Relaxed surfaces of RbO4Sc19Zr4 (P-6m2)

Miller indices refer to the conventional cell with roughly a = 3.3 Å, c = 64.4 Å. A slab's termination, or an adsorbate's site, needn't be the most stable one. Unless it was free, the lattice is the bulk crystal's, which may come from another functional.

A (0001) slab (8 O, 2 Rb, 38 Sc and 8 Zr atoms, net moment 19.4 μB), relaxed in r2SCAN with the first 46 atoms held:
56
Lattice="3.2593 0 0 0 5.6452 0 0 0 80.2136" pbc="T T F"
O 0 0 12.288
O 1.63 2.823 12.288
Sc 0 1.882 13.711
Sc 1.63 4.704 13.711
Sc 1.63 0.941 16.309
Sc 0 3.763 16.309
Sc 0 1.882 19.012
Sc 1.63 4.704 19.012
Sc 1.63 0.941 21.698
Sc 0 3.763 21.698
Zr 0 1.882 24.257
Zr 1.63 4.704 24.257
Sc 1.63 0.941 26.837
Sc 0 3.763 26.837
Sc 0 1.882 29.545
Sc 1.63 4.704 29.545
Sc 1.63 0.941 32.25
Sc 0 3.763 32.25
Zr 0 1.882 34.824
Zr 1.63 4.704 34.824
Sc 1.63 0.941 37.398
Sc 0 3.763 37.398
Sc 0 1.882 40.107
Sc 1.63 4.704 40.107
Sc 1.63 0.941 42.815
Sc 0 3.763 42.815
Zr 0 1.882 45.389
Zr 1.63 4.704 45.389
Sc 1.63 0.941 47.963
Sc 0 3.763 47.963
Sc 0 1.882 50.669
Sc 1.63 4.704 50.669
Sc 1.63 0.941 53.377
Sc 0 3.763 53.377
Zr 0 1.882 55.957
Zr 1.63 4.704 55.957
Sc 1.63 0.941 58.516
Sc 0 3.763 58.516
Sc 0 1.882 61.202
Sc 1.63 4.704 61.202
Sc 1.63 0.941 63.905
Sc 0 3.763 63.905
Sc 0 1.882 66.503
Sc 1.63 4.704 66.503
O 0 0 67.926
O 1.63 2.823 67.926
Rb 0 0.123 7.921
O 1.63 4.738 10.081
O 0 1.853 10.153
Sc 0 3.745 10.981
Sc 1.63 0.95 11.097
Sc 0 3.773 69.117
Sc 1.63 0.923 69.233
O 0 1.915 70.132
O 1.63 4.676 70.061
Rb 1.63 2.945 72.292

A (10-17) slab (16 O, 4 Rb, 76 Sc and 16 Zr atoms, net moment 35.8 μB), relaxed in r2SCAN with the first 47 atoms held:
112
Lattice="3.2593 0 0 1.6296 67.2802 0 0 0 28.3288" pbc="T T F"
Zr 1.63 15.312 12.117
O 3.259 63.321 12.102
Sc 1.63 53.943 12.174
Sc 3.259 12.589 12.264
Sc 3.259 51.099 12.284
Zr 3.259 26.242 12.522
Sc 1.63 23.505 12.665
Sc 1.63 62.039 12.692
Zr 1.63 37.17 12.926
O 3.259 2.489 13.099
Sc 3.259 34.433 13.07
O 3.259 60.647 13.249
O 1.63 0.091 13.346
Sc 3.259 9.469 13.274
Zr 3.259 48.1 13.331
Sc 1.63 6.609 13.38
Sc 1.63 45.358 13.473
Sc 1.63 20.366 13.67
Sc 1.63 59.011 13.73
Sc 3.259 17.501 13.774
Sc 3.259 56.25 13.867
Sc 3.259 31.292 14.073
Sc 1.63 28.426 14.177
Sc 1.63 3.572 14.416
Sc 1.63 42.217 14.477
Rb 3.259 64.793 14.523
Sc 3.259 0.82 14.554
Sc 3.259 39.354 14.582
Zr 3.259 14.483 14.815
O 1.63 62.492 14.8
Sc 3.259 53.114 14.872
Sc 1.63 11.76 14.963
Sc 1.63 50.271 14.982
Zr 1.63 25.413 15.22
Sc 3.259 22.676 15.363
Sc 3.259 61.21 15.391
Zr 3.259 36.341 15.624
O 1.63 1.66 15.797
Sc 1.63 33.604 15.768
O 1.63 59.818 15.947
Sc 1.63 8.64 15.973
Zr 1.63 47.271 16.03
O 1.63 66.542 16.044
Sc 3.259 5.78 16.078
Sc 3.259 44.529 16.171
Sc 3.259 19.537 16.368
Sc 3.259 58.182 16.429
Rb 3.259 66.031 8.064
O 1.63 1.477 8.304
Sc 3.259 2.091 9.217
O 1.63 63.982 9.478
Sc 1.63 13.489 9.615
Zr 3.259 16.137 9.612
Sc 3.259 24.405 10.014
Zr 1.63 27.058 10.021
Sc 3.259 62.915 10.111
Sc 1.63 35.33 10.419
Zr 3.259 37.983 10.424
O 1.63 3.228 10.558
Sc 1.63 10.318 10.618
O 1.63 61.42 10.64
O 3.259 0.846 10.783
Sc 3.259 7.581 10.775
Sc 3.259 46.231 10.822
Zr 1.63 48.865 10.801
Sc 3.259 21.228 10.988
Sc 3.259 59.818 11.126
Sc 1.63 18.34 11.154
Sc 1.63 57.146 11.237
Sc 1.63 32.154 11.396
Sc 3.259 29.266 11.563
Sc 3.259 4.333 11.664
Rb 1.63 65.666 11.688
Sc 3.259 43.073 11.804
Sc 1.63 1.576 11.896
Sc 1.63 40.19 11.967
Sc 1.63 16.668 16.497
Sc 1.63 55.409 16.638
Sc 3.259 27.608 16.912
Sc 1.63 30.522 16.863
Sc 1.63 0.025 17.138
Sc 3.259 2.813 17.064
Zr 1.63 13.707 17.336
Sc 1.63 38.539 17.318
Sc 3.259 41.45 17.268
O 3.259 61.569 17.499
Sc 3.259 10.939 17.681
Zr 3.259 24.621 17.741
Sc 3.259 49.454 17.722
Sc 1.63 52.334 17.656
Sc 1.63 60.296 17.96
Sc 1.63 21.83 18.082
Zr 1.63 35.561 18.144
O 3.259 0.955 18.361
Rb 1.63 63.679 18.442
Sc 3.259 32.795 18.533
Zr 3.259 46.48 18.547
Sc 3.259 7.683 18.568
O 3.259 58.934 18.574
Sc 1.63 4.912 18.803
Sc 1.63 43.72 18.937
Sc 1.63 18.536 18.985
Sc 1.63 57.456 18.971
Sc 3.259 15.764 19.11
Sc 3.259 54.599 19.309
Sc 3.259 29.463 19.427
Sc 1.63 1.848 19.493
Sc 1.63 26.683 19.517
Sc 1.63 40.394 19.834
Sc 3.259 37.615 19.926
Sc 1.63 48.53 20.328
Sc 3.259 51.307 20.253

A (10-10) slab (16 O, 4 Rb, 76 Sc and 16 Zr atoms, net moment 28.7 μB), relaxed in r2SCAN with the first 43 atoms held:
112
Lattice="3.2593 0 0 0 64.3136 0 0 0 29.0721" pbc="T T F"
Sc 1.63 3.17 12.654
Sc 1.63 8.359 12.654
Sc 1.63 13.748 12.654
Sc 1.63 18.887 12.654
Sc 1.63 24.3 12.654
Sc 1.63 29.448 12.654
Sc 1.63 34.865 12.654
Sc 1.63 40.013 12.654
Sc 1.63 45.427 12.654
Sc 1.63 50.566 12.654
Sc 1.63 55.955 12.654
Sc 1.63 61.143 12.654
Rb 0 0 13.595
O 0 4.338 13.595
O 0 59.976 13.595
O 1.63 2.119 14.536
Sc 1.63 5.761 14.536
Sc 1.63 11.062 14.536
Zr 1.63 16.307 14.536
Sc 1.63 21.595 14.536
Zr 1.63 26.874 14.536
Sc 1.63 32.157 14.536
Zr 1.63 37.439 14.536
Sc 1.63 42.719 14.536
Zr 1.63 48.007 14.536
Sc 1.63 53.252 14.536
Sc 1.63 58.553 14.536
O 1.63 62.195 14.536
Sc 0 3.17 15.477
Sc 0 8.359 15.477
Sc 0 13.748 15.477
Sc 0 18.887 15.477
Sc 0 24.3 15.477
Sc 0 29.448 15.477
Sc 0 34.865 15.477
Sc 0 40.013 15.477
Sc 0 45.427 15.477
Sc 0 50.566 15.477
Sc 0 55.955 15.477
Sc 0 61.143 15.477
Rb 1.63 0 16.418
O 1.63 4.338 16.418
O 1.63 59.976 16.418
Rb 0 0 7.492
O 1.63 2.126 9.07
O 1.63 62.188 9.07
Sc 0 3.023 9.915
Sc 0 61.291 9.915
Rb 1.63 0 10.724
O 1.63 4.329 10.839
O 1.63 59.985 10.839
O 0 2.101 11.721
O 0 62.213 11.721
Sc 0 5.715 11.774
Sc 0 11.036 11.76
Sc 0 21.592 11.765
Zr 0 26.866 11.846
Sc 0 32.157 11.766
Zr 0 37.448 11.846
Sc 0 42.722 11.765
Sc 0 53.278 11.76
Sc 0 58.598 11.774
Zr 0 16.32 11.891
Zr 0 47.994 11.891
Sc 0 5.817 17.336
Sc 0 58.496 17.336
O 0 2.175 17.359
Sc 0 11.052 17.396
Zr 0 16.307 17.409
Sc 0 21.606 17.406
Zr 0 26.847 17.402
Sc 0 32.157 17.403
Zr 0 37.467 17.402
Sc 0 42.708 17.406
Zr 0 48.007 17.409
Sc 0 53.262 17.396
O 0 62.138 17.359
Sc 1.63 3.28 18.148
Sc 1.63 61.033 18.148
Sc 1.63 8.366 18.359
Sc 1.63 13.728 18.367
Sc 1.63 18.921 18.368
Sc 1.63 24.277 18.366
Sc 1.63 29.472 18.369
Sc 1.63 34.841 18.369
Sc 1.63 40.036 18.366
Sc 1.63 45.392 18.368
Sc 1.63 50.586 18.367
Sc 1.63 55.948 18.359
O 0 4.374 19.16
O 0 59.939 19.16
Sc 1.63 5.7 19.983
Zr 1.63 16.328 20.036
Zr 1.63 26.883 20.034
Zr 1.63 37.431 20.034
Zr 1.63 47.986 20.036
Sc 1.63 58.614 19.983
Sc 1.63 11.082 20.2
Sc 1.63 21.6 20.225
Sc 1.63 32.157 20.213
Sc 1.63 42.714 20.225
Sc 1.63 53.232 20.2
Sc 0 8.302 21.07
Sc 0 13.819 21.14
Sc 0 18.846 21.141
Sc 0 24.409 21.136
Sc 0 39.905 21.136
Sc 0 45.467 21.141
Sc 0 50.495 21.14
Sc 0 56.012 21.07
Sc 0 29.393 21.151
Sc 0 34.92 21.151

A (10-19) slab (16 O, 4 Rb, 76 Sc and 16 Zr atoms, net moment 38.6 μB), relaxed in r2SCAN with the first 50 atoms held:
112
Lattice="3.2593 0 0 1.6296 69.1489 0 0 0 27.9598" pbc="T T F"
Sc 3.259 41.559 11.83
Rb 3.259 61.89 11.768
Sc 1.63 18.799 11.944
Zr 1.63 44.304 11.903
O 1.63 59.574 11.865
Zr 3.259 21.538 12.015
Sc 1.63 65.185 12.058
Sc 3.259 67.939 12.134
Sc 3.259 58.25 12.353
Sc 1.63 35.487 12.467
Sc 3.259 12.727 12.581
Sc 3.259 38.349 12.585
Sc 1.63 15.591 12.701
O 1.63 56.819 12.8
Sc 1.63 52.388 13.072
Sc 3.259 29.662 13.2
Sc 3.259 55.15 13.152
Sc 1.63 6.91 13.318
Zr 1.63 32.402 13.271
Zr 3.259 9.636 13.383
O 1.63 63.515 13.421
O 3.259 65.925 13.362
Sc 3.259 46.339 13.718
Sc 1.63 23.587 13.836
Sc 1.63 49.183 13.83
Sc 3.259 0.862 13.964
Sc 3.259 26.452 13.956
Sc 1.63 3.721 14.082
Rb 1.63 60.853 14.393
Sc 1.63 40.522 14.455
Zr 3.259 43.267 14.528
O 3.259 58.537 14.49
Sc 3.259 17.762 14.57
Zr 1.63 20.502 14.64
Sc 3.259 64.148 14.683
Sc 1.63 66.902 14.759
Sc 1.63 57.213 14.979
Sc 3.259 34.45 15.092
Sc 1.63 11.69 15.206
Sc 1.63 37.312 15.211
Sc 3.259 14.554 15.326
O 3.259 55.782 15.425
Sc 3.259 51.351 15.698
Sc 1.63 28.625 15.826
Sc 1.63 54.113 15.777
Sc 3.259 5.873 15.943
Zr 3.259 31.365 15.896
Zr 1.63 8.599 16.009
O 3.259 62.478 16.047
O 1.63 64.888 15.987
Sc 3.259 31.826 7.968
Zr 1.63 34.478 8.165
Rb 1.63 62.79 8.465
O 1.63 65.476 8.482
Sc 1.63 25.727 8.635
Sc 3.259 28.529 8.698
Sc 1.63 42.663 9.255
O 3.259 60.485 9.349
Sc 3.259 19.901 9.393
Zr 3.259 45.3 9.465
Sc 3.259 65.973 9.466
Zr 1.63 22.612 9.577
Sc 3.259 36.548 9.907
Sc 1.63 59.346 9.86
Sc 1.63 13.819 10.026
Sc 1.63 39.43 9.981
Sc 3.259 16.622 10.119
O 3.259 57.815 10.248
Sc 1.63 30.707 10.527
Sc 3.259 53.498 10.513
Zr 3.259 33.495 10.593
Sc 1.63 56.172 10.611
Sc 3.259 7.998 10.751
Zr 1.63 10.692 10.917
O 3.259 64.495 10.852
O 1.63 66.92 10.898
Sc 3.259 24.686 11.215
Sc 1.63 47.375 11.18
Sc 3.259 50.233 11.231
Sc 1.63 27.524 11.28
Sc 1.63 2.044 11.446
Sc 3.259 4.783 11.503
Sc 1.63 45.308 16.385
Sc 3.259 22.58 16.453
Sc 1.63 25.335 16.486
Sc 3.259 48.187 16.53
Sc 3.259 68.993 16.651
Sc 3.259 2.717 16.779
Zr 1.63 42.275 16.977
Zr 3.259 19.453 17.065
Sc 3.259 39.472 17.098
O 1.63 57.406 17.109
Sc 1.63 16.75 17.161
Sc 1.63 63.158 17.198
Sc 3.259 65.942 17.351
Sc 3.259 56.099 17.469
Sc 1.63 33.372 17.672
Sc 3.259 36.132 17.735
Sc 3.259 10.695 17.822
Sc 1.63 13.457 17.865
O 1.63 54.693 17.972
Sc 3.259 53.186 18.24
Rb 3.259 59.433 18.211
Sc 1.63 50.33 18.316
Zr 3.259 7.578 18.442
O 3.259 63.986 18.491
Sc 1.63 4.88 18.582
Sc 3.259 44.194 18.909
Sc 1.63 46.974 19.04
Sc 1.63 1.548 19.278
Sc 1.63 67.896 19.266
Sc 1.63 64.781 19.693

A (10-16) slab (16 O, 4 Rb, 76 Sc and 16 Zr atoms, net moment 35.6 μB), relaxed in r2SCAN with the first 46 atoms held:
112
Lattice="3.2593 0 0 0 66.506 0 0 0 29.195" pbc="T T F"
O 0 60.874 12.304
Zr 1.63 37.403 12.935
Zr 0 48.341 12.896
Sc 1.63 59.258 12.852
Zr 1.63 15.53 13.012
Zr 0 26.467 12.974
Sc 0 4.612 13.056
Sc 1.63 45.607 13.149
Sc 0 56.506 13.1
Sc 1.63 23.739 13.228
Sc 0 34.674 13.189
Sc 1.63 1.868 13.307
Sc 0 12.815 13.27
Rb 0 65.069 13.409
O 1.63 62.78 13.779
Sc 0 53.413 14.232
Sc 0 31.576 14.319
Sc 1.63 42.508 14.279
Sc 0 9.739 14.406
Sc 1.63 20.643 14.359
Sc 0 61.524 14.421
O 0 2.757 14.514
Sc 1.63 28.717 14.539
Sc 0 39.653 14.5
Sc 1.63 50.576 14.458
Sc 1.63 6.886 14.628
Sc 0 17.785 14.579
O 1.63 0.372 14.858
O 1.63 60.155 15.034
Zr 1.63 47.622 15.625
Sc 0 58.539 15.582
Zr 0 14.811 15.742
Zr 1.63 25.749 15.703
Zr 0 36.684 15.664
Sc 1.63 3.894 15.786
Sc 1.63 55.787 15.83
Sc 1.63 33.955 15.918
Sc 0 44.888 15.878
Sc 0 1.149 16.036
Sc 1.63 12.096 16
Sc 0 23.02 15.958
Rb 1.63 64.35 16.139
O 0 62.061 16.509
Sc 1.63 30.857 17.048
Sc 0 41.79 17.009
Sc 1.63 52.694 16.961
Rb 0 0.135 7.528
O 1.63 64.148 8.522
Sc 0 63.072 9.114
O 1.63 1.766 9.581
O 1.63 61.57 9.674
Sc 0 59.996 10.209
Zr 1.63 27.179 10.441
Zr 0 38.113 10.4
Zr 1.63 49.037 10.357
Sc 1.63 57.316 10.435
Zr 0 16.254 10.477
Sc 0 24.528 10.543
Sc 1.63 35.463 10.504
Sc 0 46.392 10.464
Sc 0 2.422 10.628
Sc 1.63 13.608 10.586
Rb 1.63 65.797 10.643
O 0 63.5 11.093
Sc 1.63 54.153 11.524
Sc 0 21.397 11.649
Sc 1.63 32.33 11.606
Sc 0 43.262 11.566
Sc 1.63 10.48 11.721
Sc 1.63 62.23 11.743
Sc 1.63 40.383 11.847
Sc 0 51.304 11.808
O 1.63 3.419 11.873
Sc 1.63 18.518 11.934
Sc 0 29.45 11.887
Sc 0 7.756 11.983
O 0 1.066 12.138
Sc 1.63 60.773 16.985
O 1.63 2.103 17.182
Sc 1.63 9.105 17.232
Sc 0 19.995 17.18
Sc 0 49.853 17.22
Sc 1.63 17.096 17.346
Sc 0 27.991 17.295
Sc 1.63 38.92 17.255
Sc 0 6.212 17.414
O 0 66.232 17.571
O 0 59.45 17.696
Sc 1.63 57.95 18.138
Zr 1.63 35.982 18.217
Zr 0 46.919 18.178
Zr 1.63 14.169 18.286
Zr 0 25.064 18.252
Sc 0 3.276 18.492
Sc 0 55.075 18.517
Sc 1.63 0.613 18.606
Sc 1.63 44.144 18.629
Sc 0 33.21 18.669
Sc 0 11.453 18.798
Sc 1.63 22.328 18.758
Sc 0 51.847 19.638
Sc 0 29.959 19.705
Sc 1.63 40.889 19.663
Sc 0 8.216 19.829
Sc 1.63 19.047 19.788
O 0 1.383 19.892
Sc 1.63 27.192 19.941
Sc 0 38.118 19.898
Sc 1.63 49.067 19.858
Sc 0 16.281 19.994
Sc 1.63 5.457 20.136
Sc 1.63 2.39 20.955

A (10-12) slab (16 O, 4 Rb, 76 Sc and 16 Zr atoms, net moment 30.7 μB), relaxed in r2SCAN with the first 56 atoms held:
112
Lattice="3.2593 0 0 0 64.5609 0 0 0 29.7526" pbc="T T F"
Sc 0 5.409 12.203
Zr 1.63 37.214 12.161
Sc 0 29.171 12.399
Sc 1.63 60.991 12.359
Sc 1.63 42.473 12.623
Sc 0 10.69 12.666
Sc 1.63 2.747 12.914
Sc 0 34.567 12.873
Zr 0 15.916 13.125
Zr 1.63 47.74 13.085
O 0 59.746 13.194
Sc 0 39.696 13.323
Sc 1.63 7.916 13.367
Sc 1.63 52.966 13.544
Sc 0 21.183 13.587
Rb 0 64.067 13.574
Sc 1.63 13.284 13.838
Sc 0 45.088 13.797
O 0 3.828 13.953
Zr 0 26.442 14.049
Sc 1.63 58.246 14.007
Sc 0 50.208 14.246
Sc 1.63 18.403 14.288
O 1.63 61.874 14.326
Sc 0 31.705 14.511
O 1.63 1.535 14.696
Sc 0 55.576 14.717
Sc 1.63 23.796 14.761
Sc 1.63 5.163 15.015
Zr 0 36.967 14.973
Sc 1.63 28.924 15.211
Sc 0 60.745 15.171
Sc 0 42.226 15.434
Sc 1.63 10.443 15.478
Sc 0 2.5 15.725
Sc 1.63 34.32 15.685
Zr 1.63 15.669 15.937
Zr 0 47.494 15.897
O 1.63 59.499 16.006
Sc 1.63 39.449 16.135
Sc 0 7.669 16.179
Sc 1.63 20.936 16.399
Sc 0 52.719 16.355
Rb 1.63 63.82 16.385
Sc 1.63 44.842 16.608
Sc 0 13.037 16.65
O 1.63 3.581 16.765
Sc 0 58 16.819
Zr 1.63 26.195 16.861
Sc 0 18.156 17.1
Sc 1.63 49.961 17.058
O 0 61.628 17.137
Sc 1.63 31.458 17.323
O 0 1.288 17.508
Sc 1.63 55.329 17.529
Sc 0 23.549 17.573
Rb 0 0.037 7.493
O 1.63 62.337 8.881
O 1.63 2.016 9.251
Zr 0 37.486 9.553
Sc 0 61.371 9.643
Sc 0 42.732 9.871
Sc 1.63 34.89 10.091
Sc 0 2.839 10.168
Zr 0 47.971 10.422
Zr 1.63 16.185 10.512
O 1.63 59.989 10.453
Sc 1.63 39.981 10.586
Rb 1.63 64.315 10.713
Sc 1.63 21.416 10.833
Sc 0 53.25 10.792
Sc 0 13.589 11.05
Sc 1.63 45.309 11.049
O 1.63 4.066 11.194
Sc 0 58.521 11.267
Zr 1.63 26.648 11.407
Sc 1.63 50.469 11.49
O 0 62.135 11.521
Sc 0 18.677 11.553
Sc 1.63 31.998 11.712
O 0 1.767 11.891
Sc 0 23.993 12.01
Sc 1.63 55.812 11.95
Zr 1.63 36.732 17.611
Sc 0 4.953 17.802
Sc 1.63 60.444 17.821
Sc 0 28.678 18.043
Sc 1.63 41.975 18.228
Sc 1.63 2.337 18.381
Sc 0 10.256 18.356
Sc 0 34.062 18.521
Zr 1.63 47.25 18.524
Zr 0 15.464 18.569
O 0 59.262 18.741
Sc 0 39.133 18.891
Sc 1.63 7.41 19.023
Sc 1.63 52.454 19.138
Sc 0 20.683 19.189
Sc 0 44.677 19.383
Sc 1.63 57.858 19.439
O 0 3.346 19.483
Sc 1.63 12.839 19.512
Zr 0 25.946 19.484
Sc 0 49.64 19.832
Sc 1.63 17.853 19.863
Sc 0 31.025 20.094
Sc 0 55.151 20.24
Sc 1.63 23.376 20.347
Sc 1.63 4.588 20.414
Sc 1.63 28.335 20.797
Sc 1.63 9.803 21.074
Sc 0 7.099 21.714

A (10-18) slab (16 O, 4 Rb, 76 Sc and 16 Zr atoms, net moment 37.8 μB), relaxed in r2SCAN with the first 56 atoms held:
112
Lattice="3.2593 0 0 0 68.1625 0 0 0 27.7593" pbc="T T F"
Sc 1.63 51.763 11.571
Sc 0 54.609 11.573
Sc 1.63 18.132 11.729
Sc 0 20.999 11.739
Sc 1.63 35.078 11.696
Zr 0 37.819 11.661
Rb 0 66.292 11.687
Sc 1.63 1.433 11.849
Sc 0 4.189 11.82
O 1.63 63.982 11.873
Sc 0 62.678 12.412
Sc 0 45.979 12.532
Zr 1.63 48.724 12.499
Sc 0 29.032 12.565
Sc 1.63 31.899 12.575
Sc 0 12.348 12.69
Zr 1.63 15.075 12.65
O 1.63 61.264 12.913
O 0 2.223 13.124
Sc 0 59.61 13.329
O 1.63 67.98 13.276
Sc 1.63 39.936 13.402
Sc 0 42.8 13.41
Sc 1.63 56.847 13.356
Sc 1.63 23.24 13.523
Zr 0 25.98 13.488
Sc 1.63 6.329 13.568
Sc 0 9.19 13.576
Sc 0 50.828 14.234
Sc 1.63 53.674 14.236
Zr 1.63 36.884 14.325
Sc 0 17.197 14.393
Sc 1.63 20.064 14.402
Sc 0 34.143 14.359
Rb 1.63 65.357 14.35
Sc 0 0.498 14.513
Sc 1.63 3.254 14.483
O 0 63.047 14.536
Sc 1.63 61.743 15.075
Sc 1.63 28.097 15.228
Sc 0 30.964 15.238
Sc 1.63 45.044 15.195
Zr 0 47.789 15.162
Zr 0 14.14 15.314
Sc 1.63 11.413 15.353
O 0 60.329 15.576
O 1.63 1.288 15.787
O 0 67.045 15.94
Sc 0 55.912 16.02
Sc 1.63 58.675 15.993
Sc 0 39.001 16.065
Sc 1.63 41.865 16.074
Sc 0 5.394 16.231
Sc 1.63 8.255 16.239
Sc 0 22.305 16.186
Zr 1.63 25.045 16.151
Sc 1.63 25.184 8.223
O 1.63 1.591 8.265
Zr 0 27.845 8.308
Rb 1.63 67.07 8.356
Sc 0 19.121 9.13
Sc 1.63 21.916 9.109
Sc 0 36.082 9.082
Sc 0 2.124 9.229
Zr 1.63 38.73 9.191
O 0 64.797 9.325
Sc 0 32.879 9.931
Sc 1.63 46.956 9.917
Sc 1.63 63.678 9.878
Sc 1.63 29.99 9.965
Zr 0 49.589 10
Sc 1.63 13.335 10.084
Zr 0 16.033 10.146
O 0 62.161 10.324
O 1.63 3.123 10.625
O 0 0.698 10.67
Sc 0 24.171 10.822
Zr 1.63 26.965 10.773
Sc 0 40.875 10.815
Sc 1.63 43.763 10.769
Sc 0 57.856 10.756
Sc 1.63 60.533 10.751
Sc 0 7.413 11
Sc 1.63 10.154 10.956
Zr 0 35.988 16.81
Sc 1.63 49.899 16.934
Sc 1.63 16.289 17.046
Sc 0 19.043 16.977
Sc 1.63 33.193 17.039
Sc 0 52.78 16.967
Sc 0 2.391 17.101
Sc 1.63 67.766 17.064
O 1.63 62.016 17.198
Zr 1.63 46.888 17.649
Sc 0 60.724 17.607
Zr 1.63 13.193 17.785
Sc 0 27.12 17.848
Sc 1.63 29.88 17.804
Sc 0 44.086 17.877
Sc 0 10.489 17.995
O 1.63 59.338 18.164
Rb 0 64.082 18.234
O 0 0.484 18.323
Sc 0 57.841 18.489
Sc 1.63 37.985 18.643
Sc 0 40.758 18.641
Sc 1.63 54.99 18.672
Sc 0 7.205 18.798
Sc 1.63 4.424 18.915
Sc 1.63 1.33 19.49
Sc 0 48.882 19.5
Sc 1.63 51.665 19.524

A (10-15) slab (16 O, 4 Rb, 76 Sc and 16 Zr atoms, net moment 34.7 μB), relaxed in r2SCAN with the first 46 atoms held:
112
Lattice="3.2593 0 0 1.6296 65.8439 0 0 0 28.3582" pbc="T T F"
Sc 1.63 28.966 11.97
Sc 1.63 20.891 12.125
Sc 1.63 56.066 12.137
Rb 1.63 64.634 12.091
Zr 1.63 47.899 12.272
Sc 3.259 18.044 12.463
Sc 3.259 9.998 12.624
Sc 3.259 45.178 12.638
O 3.259 62.363 12.556
Zr 3.259 36.973 12.764
O 3.259 3.027 13.021
Sc 1.63 7.156 12.964
Sc 1.63 34.256 13.131
Sc 1.63 61.134 13.249
Zr 1.63 26.048 13.256
Sc 1.63 53.023 13.396
O 1.63 0.658 13.464
Sc 3.259 23.332 13.623
Zr 3.259 15.121 13.748
Sc 3.259 50.197 13.739
Sc 3.259 42.129 13.895
O 3.259 59.792 13.918
Sc 1.63 12.42 14.119
Sc 1.63 4.215 14.245
Sc 1.63 39.285 14.234
Sc 1.63 31.208 14.388
Sc 1.63 58.2 14.532
Sc 3.259 1.483 14.608
Sc 3.259 28.361 14.727
Rb 3.259 64.029 14.848
Sc 3.259 20.286 14.882
Sc 3.259 55.461 14.894
Zr 3.259 47.294 15.029
Sc 1.63 17.439 15.22
O 1.63 61.758 15.313
Sc 1.63 9.393 15.381
Sc 1.63 44.573 15.395
Zr 1.63 36.368 15.521
Sc 3.259 6.551 15.721
O 1.63 2.422 15.778
Sc 3.259 33.651 15.888
Zr 3.259 25.443 16.013
Sc 3.259 60.529 16.006
O 3.259 0.053 16.221
Sc 3.259 52.418 16.153
Sc 1.63 22.727 16.38
O 1.63 1.483 8.313
Zr 3.259 16.35 8.367
Rb 3.259 64.688 8.432
Sc 1.63 13.687 8.592
Sc 1.63 5.21 8.973
Sc 3.259 2.261 9.069
Sc 3.259 21.497 9.419
Zr 3.259 48.488 9.715
Sc 1.63 18.694 9.766
Sc 1.63 10.617 9.878
Sc 1.63 45.85 9.922
O 1.63 62.82 9.895
Sc 3.259 7.692 10.245
Zr 1.63 37.581 10.203
O 1.63 3.61 10.383
Sc 3.259 34.936 10.414
Sc 3.259 61.793 10.622
Zr 3.259 26.594 10.661
Sc 3.259 53.652 10.692
O 3.259 1.203 10.855
Zr 1.63 15.777 10.89
Sc 1.63 23.885 10.926
Sc 1.63 50.832 11.057
Sc 1.63 42.767 11.16
O 1.63 60.358 11.238
Sc 3.259 13.035 11.315
Sc 3.259 4.781 11.537
Sc 3.259 39.906 11.561
Sc 3.259 31.857 11.651
Sc 1.63 2.003 11.863
Sc 3.259 58.806 11.851
Zr 1.63 14.583 16.322
Sc 1.63 49.592 16.553
O 1.63 59.128 16.591
Sc 1.63 41.598 16.742
Sc 3.259 11.858 16.883
Sc 3.259 3.594 16.97
Sc 3.259 38.699 17.028
Sc 3.259 30.673 17.232
Sc 3.259 57.469 17.216
Sc 1.63 0.92 17.339
Sc 1.63 27.779 17.513
Sc 1.63 19.681 17.62
Zr 1.63 46.711 17.602
Sc 1.63 54.77 17.691
Sc 3.259 16.788 17.921
Sc 3.259 8.747 18.043
O 3.259 1.957 18.072
Zr 3.259 35.798 18.095
O 3.259 60.979 18.06
Sc 3.259 43.995 18.225
Sc 1.63 6.128 18.428
Zr 1.63 24.872 18.581
Sc 1.63 59.715 18.583
Sc 1.63 33.076 18.71
Rb 1.63 63.15 18.795
Sc 1.63 51.749 18.888
Sc 3.259 22.213 19.11
Sc 3.259 48.876 19.233
O 3.259 58.432 19.306
Sc 3.259 40.752 19.385
Sc 1.63 37.99 19.702
Sc 1.63 56.995 19.837
Sc 1.63 29.832 19.879
Sc 3.259 27.069 20.198
Sc 3.259 54.228 20.35
